Relaxed crystal structures

MnF2 (Pa-3), relaxed in r2SCAN:
{"group": "Pa-3", "cell": {"a": 5.229}, "sites": [["Mn", "4a", 0, 0, 0], ["F", "8c", 0.3369, 0.3369, 0.3369]]}

SrTe2 (Pa-3), relaxed in r2SCAN:
{"group": "Pa-3", "cell": {"a": 7.911}, "sites": [["Sr", "4a", 0, 0, 0], ["Te", "8c", 0.3988, 0.3988, 0.3988]]}

PdF2 (Pa-3), relaxed in r2SCAN:
{"group": "Pa-3", "cell": {"a": 5.331}, "sites": [["Pd", "4a", 0, 0, 0], ["F", "8c", 0.3432, 0.3432, 0.3432]]}

FeF2 (Pa-3), relaxed in r2SCAN:
{"group": "Pa-3", "cell": {"a": 5.11}, "sites": [["Fe", "4a", 0, 0, 0], ["F", "8c", 0.3418, 0.3418, 0.3418]]}

CoF2 (Pa-3), relaxed in r2SCAN:
{"group": "Pa-3", "cell": {"a": 5.03}, "sites": [["Co", "4a", 0, 0, 0], ["F", "8c", 0.3344, 0.3344, 0.3344]]}

PbTe2 (Pa-3), relaxed in r2SCAN:
{"group": "Pa-3", "cell": {"a": 7.745}, "sites": [["Pb", "4a", 0, 0, 0], ["Te", "8c", 0.3972, 0.3972, 0.3972]]}
